Relaxed structures from a DFT study of an adlayer of cod on Pt(111)

They can include metastable forms and reference structures, such as a clean host or a free molecule. Learned potentials proposed many of the starting structures, and made any amorphous part.

A slab (C56H84Pt100), relaxed in rev-vdW-DF2 with the first 50 atoms held:
240
Lattice="13.9799 0 0 -6.99 12.107 0 0 0 27.5" pbc="T T F"
Pt 0 0 6
Pt 2.796 0 6
Pt 5.592 0 6
Pt 8.388 0 6
Pt 11.184 0 6
Pt -1.398 2.421 6
Pt 1.398 2.421 6
Pt 4.194 2.421 6
Pt 6.99 2.421 6
Pt 9.786 2.421 6
Pt -2.796 4.843 6
Pt 0 4.843 6
Pt 2.796 4.843 6
Pt 5.592 4.843 6
Pt 8.388 4.843 6
Pt -4.194 7.264 6
Pt -1.398 7.264 6
Pt 1.398 7.264 6
Pt 4.194 7.264 6
Pt 6.99 7.264 6
Pt -5.592 9.686 6
Pt -2.796 9.686 6
Pt 0 9.686 6
Pt 2.796 9.686 6
Pt 5.592 9.686 6
Pt 0 1.614 8.283
Pt 2.796 1.614 8.283
Pt 5.592 1.614 8.283
Pt 8.388 1.614 8.283
Pt 11.184 1.614 8.283
Pt -1.398 4.036 8.283
Pt 1.398 4.036 8.283
Pt 4.194 4.036 8.283
Pt 6.99 4.036 8.283
Pt 9.786 4.036 8.283
Pt -2.796 6.457 8.283
Pt 0 6.457 8.283
Pt 2.796 6.457 8.283
Pt 5.592 6.457 8.283
Pt 8.388 6.457 8.283
Pt -4.194 8.878 8.283
Pt -1.398 8.878 8.283
Pt 1.398 8.878 8.283
Pt 4.194 8.878 8.283
Pt 6.99 8.878 8.283
Pt -5.592 11.3 8.283
Pt -2.796 11.3 8.283
Pt 0 11.3 8.283
Pt 2.796 11.3 8.283
Pt 5.592 11.3 8.283
Pt 6.999 0.842 10.525
Pt 9.79 0.839 10.518
Pt 12.607 0.769 10.547
Pt -0.001 3.201 10.546
Pt -1.425 5.644 10.542
Pt 1.407 5.622 10.53
Pt 4.177 5.614 10.523
Pt 2.789 8.086 10.541
Pt 5.63 8.059 10.536
Pt 1.384 10.463 10.547
Pt 4.185 10.457 10.538
Pt 1.382 0.812 10.577
Pt 4.199 0.821 10.558
Pt 2.765 3.172 10.599
Pt 5.589 3.186 10.613
Pt 8.336 3.28 10.605
Pt 11.129 3.262 10.563
Pt 9.75 5.628 10.591
Pt 6.99 5.657 10.564
Pt -2.77 8.066 10.572
Pt -0.028 8.056 10.602
Pt 8.398 8.097 10.552
Pt -4.159 10.482 10.554
Pt -1.357 10.463 10.596
Pt 7.057 10.495 10.63
Pt 12.424 2.445 12.744
Pt -4.183 7.244 12.733
Pt 1.379 12.067 12.726
Pt 4.201 12.075 12.75
Pt 5.629 0.004 12.776
Pt 2.775 0.052 12.755
Pt -0.032 4.785 12.769
Pt 5.553 4.831 12.77
Pt 1.42 7.195 12.768
Pt 4.188 7.261 12.762
Pt 5.604 9.663 12.802
Pt 9.697 2.464 12.877
Pt 2.765 4.771 12.87
Pt 6.993 7.296 12.918
Pt -2.706 9.723 12.903
Pt 4.163 2.455 13.024
Pt 11.15 4.883 13.025
Pt -1.356 7.199 13.012
Pt 2.8 9.699 12.99
Pt 7.007 11.977 13.041
Pt 7.003 2.372 13.079
Pt -5.466 9.649 13.107
Pt 0.082 9.617 13.125
Pt 1.086 2.296 13.165
Pt 8.272 4.932 13.183
H 10.312 0.399 14.826
C 9.264 2.287 14.924
C 2.786 4.257 14.905
C -3.145 9.887 14.942
H -3.83 11.916 14.947
H -0.925 2.083 14.988
C 3.565 2.984 15.005
H 1.71 4.083 15.002
C -2.597 5.517 15.04
C -1.569 6.609 15.038
C 7.146 6.957 14.978
H 5.022 7.269 14.989
H -4.338 8.155 14.956
C -4.484 9.253 14.994
C 2.275 9.957 15.036
H -2.103 11.725 15.031
C 0.21 0.28 15.103
C 0.122 1.764 15.142
H 2.906 2.108 15.108
C 7.788 2.162 15.072
C 7.467 5.51 15.13
H 1.055 8.292 15.138
C 0.905 9.373 15.085
H 9.565 3.303 15.186
H 6.548 4.899 15.157
H 10.389 5.946 15.194
H 2.274 11.04 15.191
H 0.095 5.286 15.34
H 2.768 6.336 15.3
H 8.015 7.527 15.302
H 11.244 1.733 15.422
H 7.361 3.099 15.45
H -2.377 9.25 15.392
H 6.202 10.545 15.424
C -3.038 11.309 15.447
H -5.759 12.076 15.363
C 10.244 1.287 15.494
H 0.514 6.952 15.486
H -2.001 7.532 15.452
H 4.314 9.626 15.487
H 6.295 0.696 15.566
H 11.174 3.451 15.587
C 5.892 7.498 15.634
H 5.953 8.595 15.641
H 4.28 5.546 15.687
C -0.275 6.247 15.742
H 3.305 8.194 15.671
H 5.172 11.925 15.681
H 7.908 0.122 15.752
H 5.23 2.015 15.826
C 3.199 5.43 15.754
H -0.641 10.689 15.835
C 7.287 1.007 15.917
H -1.255 4.109 15.9
C 3.349 9.274 15.873
C 6.18 11.547 15.878
H 5.329 3.757 16.002
C -2.317 4.344 15.962
C 4.643 2.901 16.061
H 7.636 9.324 16.079
H 1.751 2.683 16.194
H 8.901 4.29 16.192
C -5.298 9.617 16.211
C -0.086 9.805 16.164
C 8.361 5.227 16.335
H -0.822 8.998 16.282
H -5.291 10.699 16.339
C 0.692 2.499 16.353
H 0.229 3.492 16.408
H 9.118 6.02 16.409
C 10.055 0.742 16.913
H 5.505 5.86 16.945
H 2.375 12.008 16.858
C 5.564 6.95 17.027
C -3.078 11.646 16.962
H 4.715 0.265 17.12
H 2.985 0.105 17.162
H 11.021 0.318 17.194
C 2.703 5.374 17.237
H 1.878 4.647 17.296
C -0.39 6.182 17.303
H 4.551 7.285 17.277
H 9.374 7.869 17.276
C 7.135 1.398 17.412
H 6.424 2.232 17.443
C 3.381 9.495 17.416
C 6.404 11.362 17.416
H 3.007 2.575 17.465
C 4.086 2.759 17.522
C 11.242 4.506 17.457
H 2.255 6.349 17.452
C -4.793 8.936 17.488
H 1.203 10.947 17.491
H 10.259 4.05 17.606
H 6.752 4.519 17.634
H -0.247 5.139 17.632
C 0.479 10.127 17.569
H 3.271 10.562 17.634
H -6.497 11.287 17.616
C 7.691 5.09 17.735
H 0.442 6.753 17.721
H 4.397 9.237 17.742
H 5.988 10.381 17.686
H 1.319 0.98 17.751
C 0.674 1.877 17.771
H 6.624 0.574 17.944
C -1.661 6.689 17.904
C 9.59 1.625 18.017
H 4.5 1.857 17.983
H -2.039 3.884 18.048
C -2.737 5.903 18.003
C -2.924 10.603 18.032
C 8.295 1.847 18.249
C 6.488 7.237 18.155
H 8.35 8.916 18.206
C -3.63 9.488 18.235
H -0.362 10.519 18.155
C 12.829 0.302 18.329
H 8.359 4.457 18.335
C 3.688 5.071 18.33
H -1.688 7.714 18.281
C 2.41 8.72 18.257
C 1.106 9.004 18.329
C -0.606 1.517 18.449
H 1.201 2.608 18.409
C 4.32 3.903 18.458
H 10.336 6.27 18.492
C 7.446 6.366 18.489
H 10.338 2.032 18.703
H 6.357 8.162 18.729
H -2.176 10.84 18.795
H 11.959 0.041 18.939
H 2.812 7.909 18.873
H 0.462 8.424 18.996
H -1.044 2.245 19.139
H 8.009 2.418 19.139
H 3.898 5.862 19.057
H -3.378 8.907 19.131
H 5.025 3.759 19.284
H 8.109 6.586 19.332

A slab (C64H96Pt100), relaxed in rev-vdW-DF2 with the first 50 atoms held:
260
Lattice="13.9799 0 0 -6.99 12.107 0 0 0 27.5" pbc="T T F"
Pt 0 0 6
Pt 2.796 0 6
Pt 5.592 0 6
Pt 8.388 0 6
Pt 11.184 0 6
Pt -1.398 2.421 6
Pt 1.398 2.421 6
Pt 4.194 2.421 6
Pt 6.99 2.421 6
Pt 9.786 2.421 6
Pt -2.796 4.843 6
Pt 0 4.843 6
Pt 2.796 4.843 6
Pt 5.592 4.843 6
Pt 8.388 4.843 6
Pt -4.194 7.264 6
Pt -1.398 7.264 6
Pt 1.398 7.264 6
Pt 4.194 7.264 6
Pt 6.99 7.264 6
Pt -5.592 9.686 6
Pt -2.796 9.686 6
Pt 0 9.686 6
Pt 2.796 9.686 6
Pt 5.592 9.686 6
Pt 0 1.614 8.283
Pt 2.796 1.614 8.283
Pt 5.592 1.614 8.283
Pt 8.388 1.614 8.283
Pt 11.184 1.614 8.283
Pt -1.398 4.036 8.283
Pt 1.398 4.036 8.283
Pt 4.194 4.036 8.283
Pt 6.99 4.036 8.283
Pt 9.786 4.036 8.283
Pt -2.796 6.457 8.283
Pt 0 6.457 8.283
Pt 2.796 6.457 8.283
Pt 5.592 6.457 8.283
Pt 8.388 6.457 8.283
Pt -4.194 8.878 8.283
Pt -1.398 8.878 8.283
Pt 1.398 8.878 8.283
Pt 4.194 8.878 8.283
Pt 6.99 8.878 8.283
Pt -5.592 11.3 8.283
Pt -2.796 11.3 8.283
Pt 0 11.3 8.283
Pt 2.796 11.3 8.283
Pt 5.592 11.3 8.283
Pt 1.347 0.734 10.499
Pt 4.162 0.835 10.498
Pt 6.997 0.816 10.498
Pt -0.076 3.173 10.487
Pt 8.452 3.203 10.521
Pt 2.804 3.274 10.486
Pt 5.579 3.299 10.535
Pt -1.409 5.625 10.511
Pt 9.821 5.634 10.535
Pt 6.995 5.695 10.541
Pt 0.034 8.036 10.549
Pt 2.842 8.095 10.543
Pt -1.442 10.473 10.515
Pt 1.405 10.536 10.528
Pt 9.853 0.786 10.649
Pt 1.49 5.668 10.574
Pt -2.766 8.062 10.57
Pt 8.337 8.098 10.615
Pt -4.225 10.425 10.567
Pt 4.256 10.519 10.58
Pt 12.585 0.747 10.668
Pt 11.172 3.163 10.718
Pt 4.236 5.704 10.665
Pt 5.583 8.114 10.694
Pt 7.011 10.475 10.788
Pt 1.413 2.386 12.607
Pt 0.066 4.769 12.634
Pt 5.542 0 12.722
Pt 6.913 2.494 12.685
Pt 8.428 4.842 12.736
Pt -0.031 9.712 12.739
Pt 2.801 9.759 12.734
Pt -4.209 12.068 12.738
Pt 4.146 2.385 12.824
Pt -4.2 7.274 12.757
Pt 8.285 0.075 12.891
Pt -1.362 7.224 12.9
Pt 1.436 7.352 12.898
Pt 12.509 2.307 13.049
Pt 2.844 4.738 13.012
Pt -2.771 4.853 12.985
Pt 5.665 4.918 13.002
Pt 6.997 7.28 13.017
Pt -2.783 9.685 12.97
Pt 4.126 7.34 13.117
Pt 5.616 9.745 13.136
Pt 9.718 2.421 13.176
Pt -6.949 12.098 13.18
Pt 4.12 12.072 13.243
Pt -5.51 9.69 13.363
H -0.056 5.916 14.643
H 1.297 1.348 14.702
H -0.043 3.046 14.658
H 7.727 2.758 14.77
C -1.054 6.357 14.793
C 8.092 0.706 14.877
C 3.918 2.734 14.872
C -2.007 5.249 14.946
C 8.597 2.099 14.962
C -0.601 2.174 15.032
H 4.976 2.964 14.981
C 3.141 3.986 15.028
H -1.46 4.32 14.978
C 6.038 5.394 15.046
C 6.915 6.592 15.003
C 1.811 7.582 14.965
H 0.725 9.442 15.015
C -3.119 9.496 15.009
C 0.311 1.032 15.086
H 8.702 5.535 15.062
H 3.184 6.045 15.087
C 3.207 7.12 15.082
H -3.059 8.405 15.095
H 4.228 9.472 15.149
C 5.075 10.145 15.128
H -0.782 11.849 15.107
H 8.916 7.24 15.245
H 2.429 9.575 15.217
H 1.804 12.08 15.229
H 4.135 0.688 15.305
H 5.035 5.729 15.303
C -4.525 9.912 15.284
C 4.573 11.528 15.266
H 1.139 4.669 15.379
H 3.828 4.72 15.442
H 1.143 6.825 15.38
H 6.388 7.432 15.443
H -4.551 11.007 15.375
H 12.35 0.139 15.454
H 6.185 1.443 15.518
C 1.575 8.959 15.541
C 6.782 0.53 15.609
H 1.406 2.974 15.644
C 8.281 6.413 15.585
H -1.124 10.048 15.562
H 2.558 1.27 15.71
C 3.604 1.549 15.735
H 6.215 3.332 15.739
H 10.13 4.758 15.732
H -0.514 8.205 15.696
H 6.551 8.798 15.694
C 1.849 3.949 15.817
H 11.762 3.155 15.928
H 7.003 10.402 15.938
H 2.627 11.082 15.937
C 6.495 4.342 16.039
C -3.033 5.398 16.038
H -3.423 6.414 15.983
C -1.04 7.293 15.955
C -2.139 10.171 15.959
H -2.356 11.244 15.952
H 10.347 2.466 16.106
H 7.577 4.31 16.075
H 5.017 7.584 16.117
C 6.168 9.732 16.083
C 9.274 2.61 16.237
H 9.129 3.689 16.218
H -2.059 7.585 16.187
H -5.815 11.61 16.221
H 10.188 0.585 16.349
C -1.317 2.659 16.278
C 3.945 7.632 16.287
C 3.482 11.645 16.308
C 0.497 0.327 16.418
H 8.088 8.648 16.434
H 3.704 8.679 16.441
H -0.669 3.476 16.633
C -4.959 9.185 16.584
H -4.227 8.39 16.74
H 6.572 11.992 16.804
H -0.432 5.517 17.01
C 1.265 9.156 17.043
C 7.006 0.131 17.104
H 1.607 2.028 17.145
H 5.195 1.965 17.067
C 8.457 6.208 17.129
H 0.189 9.002 17.134
C 4.13 1.711 17.165
C -0.457 6.596 17.214
H 1.358 10.229 17.225
H 1.06 11.912 17.177
H 12.099 0.819 17.295
C 1.836 4.251 17.329
H 4.804 4.602 17.313
H 8.774 5.171 17.276
H -0.594 11.363 17.325
C 5.89 4.529 17.429
H 0.578 6.89 17.381
C -2.162 9.681 17.445
C 12.253 1.87 17.528
C -2.732 5.041 17.546
H 1.84 5.337 17.47
H 3.543 5.874 17.518
H 9.318 6.801 17.451
H -2.636 8.703 17.531
H 4.141 0.7 17.605
C 1.169 1.128 17.558
H -1.89 4.35 17.611
C 3.707 6.949 17.633
C 5.9 9.483 17.605
C 9.011 2.172 17.717
H 0.832 3.962 17.7
H 4.964 8.941 17.722
H 3.472 10.007 17.714
H 11.273 2.238 17.823
H -1.134 9.503 17.77
C 3.577 11.094 17.77
H 2.032 0.545 17.899
H 9.464 1.185 17.867
H 10.385 4.48 17.917
H 6.663 8.768 17.924
C -5.151 9.917 17.934
H -5.998 10.598 17.855
H 6.018 3.587 17.979
C 6.813 1.138 18.194
C 3.639 2.629 18.246
C 7.396 6.418 18.165
H 4.661 7.003 18.174
H 9.635 2.86 18.306
C 2.792 3.66 18.314
C 6.34 5.619 18.333
C 1.787 8.487 18.284
H 2.656 11.437 18.272
C 7.696 2.112 18.42
C -1.292 6.819 18.433
C -2.431 6.128 18.54
C 2.703 7.552 18.546
C -2.771 10.581 18.468
H 8.472 9.136 18.635
C 5.825 10.609 18.592
C -0.859 1.975 18.743
C -4.084 10.654 18.672
C 4.725 11.36 18.676
H 5.946 1.042 18.849
C 0.408 1.567 18.764
H 7.606 7.162 18.941
H -2.099 11.157 19.113
H 4.173 2.42 19.185
H 7.538 2.814 19.244
H 5.741 5.732 19.244
H -0.999 7.563 19.179
H 1.216 8.841 19.155
H 2.716 4.146 19.297
H 6.644 10.777 19.297
H 11.632 0.034 19.435
H -3.111 6.275 19.386
H -4.457 11.279 19.493
H 2.782 7.224 19.59
H 0.986 1.646 19.69
H -1.32 2.351 19.663

A slab (C64H96Pt100), relaxed in rev-vdW-DF2 with the first 50 atoms held:
260
Lattice="13.9799 0 0 -6.99 12.107 0 0 0 27.5" pbc="T T F"
Pt 0 0 6
Pt 2.796 0 6
Pt 5.592 0 6
Pt 8.388 0 6
Pt 11.184 0 6
Pt -1.398 2.421 6
Pt 1.398 2.421 6
Pt 4.194 2.421 6
Pt 6.99 2.421 6
Pt 9.786 2.421 6
Pt -2.796 4.843 6
Pt 0 4.843 6
Pt 2.796 4.843 6
Pt 5.592 4.843 6
Pt 8.388 4.843 6
Pt -4.194 7.264 6
Pt -1.398 7.264 6
Pt 1.398 7.264 6
Pt 4.194 7.264 6
Pt 6.99 7.264 6
Pt -5.592 9.686 6
Pt -2.796 9.686 6
Pt 0 9.686 6
Pt 2.796 9.686 6
Pt 5.592 9.686 6
Pt 0 1.614 8.283
Pt 2.796 1.614 8.283
Pt 5.592 1.614 8.283
Pt 8.388 1.614 8.283
Pt 11.184 1.614 8.283
Pt -1.398 4.036 8.283
Pt 1.398 4.036 8.283
Pt 4.194 4.036 8.283
Pt 6.99 4.036 8.283
Pt 9.786 4.036 8.283
Pt -2.796 6.457 8.283
Pt 0 6.457 8.283
Pt 2.796 6.457 8.283
Pt 5.592 6.457 8.283
Pt 8.388 6.457 8.283
Pt -4.194 8.878 8.283
Pt -1.398 8.878 8.283
Pt 1.398 8.878 8.283
Pt 4.194 8.878 8.283
Pt 6.99 8.878 8.283
Pt -5.592 11.3 8.283
Pt -2.796 11.3 8.283
Pt 0 11.3 8.283
Pt 2.796 11.3 8.283
Pt 5.592 11.3 8.283
Pt 1.358 0.741 10.52
Pt 4.174 0.83 10.522
Pt 7.012 0.792 10.523
Pt 12.564 0.771 10.534
Pt -0.031 3.221 10.462
Pt 2.795 3.25 10.515
Pt 8.407 3.216 10.536
Pt -1.412 5.66 10.522
Pt 6.999 5.668 10.547
Pt -1.423 10.467 10.538
Pt 9.818 0.805 10.614
Pt 11.127 3.243 10.613
Pt 5.571 3.256 10.563
Pt 4.218 5.639 10.599
Pt 1.482 5.693 10.577
Pt 9.812 5.659 10.566
Pt 0.029 8.039 10.59
Pt -2.746 8.063 10.62
Pt 2.81 8.122 10.556
Pt 5.625 8.091 10.578
Pt -4.19 10.416 10.582
Pt 7.02 10.432 10.592
Pt 1.42 10.521 10.594
Pt 4.182 10.491 10.647
Pt 8.391 8.073 10.676
Pt 1.352 2.376 12.676
Pt 6.918 2.458 12.728
Pt 0.064 4.835 12.652
Pt 4.229 7.269 12.748
Pt 5.569 -0.001 12.756
Pt -1.421 2.491 12.761
Pt 8.425 4.835 12.784
Pt -4.152 7.222 12.836
Pt -0.02 9.71 12.767
Pt -4.175 12.075 12.751
Pt 4.128 2.398 12.917
Pt 5.609 9.618 12.928
Pt 6.911 12.075 12.864
Pt 8.361 0.077 12.966
Pt 11.173 0.129 12.992
Pt 2.787 4.742 13.038
Pt 5.644 4.853 13.013
Pt -1.304 7.206 13.044
Pt 7.004 7.215 13.044
Pt 1.535 7.306 12.996
Pt 9.734 2.461 13.12
Pt -2.734 4.872 13.056
Pt -2.721 9.648 13.055
Pt 2.726 9.761 13.118
Pt -5.421 9.565 13.372
H -5.65 11.386 13.675
C 5.576 11.879 14.465
H 0.756 3.024 14.824
H -0.005 5.9 14.806
C 5.41 10.467 14.838
H 7.94 2.731 14.896
C 8.311 0.672 14.983
C 8.814 2.072 15.001
C 3.661 2.723 14.954
C 2.734 3.885 15.029
C -1.997 5.161 15.043
C -1.02 6.29 14.954
H 3.384 6.337 14.994
C 1.934 7.848 15.037
H 0.93 9.755 15.047
H -0.944 1.744 15.138
C 5.933 5.358 15.062
C 6.702 6.641 15.078
C 1.952 9.333 15.101
C -3.092 9.482 15.103
H 4.369 10.246 15.062
H -0.555 11.77 15.133
H -1.491 4.186 15.17
H 8.62 5.794 15.167
H -3.068 8.392 15.231
H 3.846 0.626 15.312
H 4.661 3.039 15.252
H 4.883 5.548 15.295
C -4.485 9.949 15.339
H -4.522 11.046 15.343
H 6.313 1.391 15.369
H 1.025 7.407 15.446
H 6.07 7.457 15.45
H 8.618 7.499 15.445
H 6.864 9.067 15.436
H 2.041 12.082 15.417
C 1.313 3.67 15.536
H 0.818 4.645 15.487
C 6.932 0.514 15.619
C 13.029 0.719 15.551
H 2.232 1.229 15.627
H 6.232 3.282 15.635
H 3.21 4.693 15.589
C 3.151 7.187 15.644
H 4.035 7.839 15.573
H -1.091 10.037 15.617
C 3.296 1.48 15.738
H 10.029 4.78 15.713
C 8.078 6.584 15.711
H 0.098 0.488 15.805
H -0.518 8.182 15.853
C 6.369 9.936 15.873
H 10.677 2.62 15.978
C 6.464 4.288 16
H 7.555 4.316 16.044
C -2.097 10.165 16.038
H 7.165 10.676 15.998
H -2.309 11.24 16.017
C 10.892 5.337 16.072
H -3.418 6.38 16.102
C -1.029 7.25 16.116
C 9.612 2.522 16.223
H 2.866 10.956 16.226
H -2.056 7.528 16.325
C 2.664 9.884 16.33
H 11.118 0.67 16.381
H 3.638 9.42 16.439
H 9.259 3.531 16.45
H 8.121 8.88 16.699
C -4.939 9.453 16.733
C 12.134 0.74 16.793
H 0.92 2 16.887
C 1.056 3.087 16.957
H 2.129 5.903 17.028
C 2.998 6.587 17.05
C 6.896 0.233 17.145
H -4.202 8.729 17.1
C 3.76 1.617 17.202
H 4.849 1.772 17.155
H 12.213 1.759 17.206
H -0.107 5.615 17.237
H 3.858 5.918 17.185
C 8.231 6.314 17.249
H 5.063 8.756 17.175
C 5.834 9.543 17.244
H 0.078 3.474 17.287
H 4.751 4.221 17.28
H -5.395 11.526 17.298
H 0.652 11.565 17.345
H 9.488 0.643 17.363
H -1.843 4.165 17.42
C 5.83 4.405 17.395
H 8.583 5.281 17.386
C -0.426 6.654 17.431
H -1.063 11.885 17.363
C 9.449 1.727 17.542
C -2.726 4.827 17.506
H 0.852 9.449 17.469
C -2.041 9.677 17.528
H 9.051 6.942 17.623
H -2.431 8.658 17.615
H 3.649 0.641 17.703
H 0.477 7.208 17.713
C 1.919 9.658 17.67
H 6.638 9.004 17.768
H -0.979 9.578 17.793
C -5.109 10.571 17.787
H 10.441 4.181 17.859
C 2.075 3.355 18.02
H 6.191 3.558 17.997
C 5.19 11.929 17.985
C 7.073 1.355 18.125
C 3.224 2.678 18.118
C 7.046 6.497 18.149
H 10.318 1.964 18.173
C 6.014 5.65 18.207
H 1.936 10.601 18.237
C 5.38 10.617 18.171
C 8.207 2.035 18.305
C 2.898 7.374 18.323
H 7.998 10.339 18.419
C -2.467 5.85 18.578
C -1.4 6.657 18.571
C 2.455 8.605 18.596
C -2.686 10.496 18.611
H 6.207 1.598 18.75
C -3.972 10.847 18.721
H 1.844 4.112 18.779
H 11.881 0.363 18.891
H 7.067 7.335 18.852
H 8.246 2.85 19.039
H 3.872 2.897 18.976
H 5.242 5.835 18.961
H 3.192 6.779 19.197
H 5.214 10.256 19.195
H -3.179 5.901 19.408
H -1.243 7.362 19.393
H -2.018 10.819 19.418
H -4.253 11.447 19.596
H -0.553 3.591 19.702
H 2.441 8.889 19.654
H 0.892 1.794 19.843
H 10.966 2.932 20.11
C -0.895 2.736 20.3
C -0.06 1.69 20.376
H -6.55 11.749 20.673
C 11.73 2.949 20.913
C -0.217 0.397 21.136
H 5.757 12.096 21.052
H -2.28 3.983 21.302
H 11.209 0.966 21.642
C 11.292 1.988 22.033
H 10.271 2.273 22.333
C 0.178 0.518 22.618
H 1.236 0.834 22.674
H 7.148 11.619 23.078
C 12.18 2.055 23.25
C -0.623 1.456 23.477
H 11.816 2.717 24.043
H -0.151 1.67 24.442
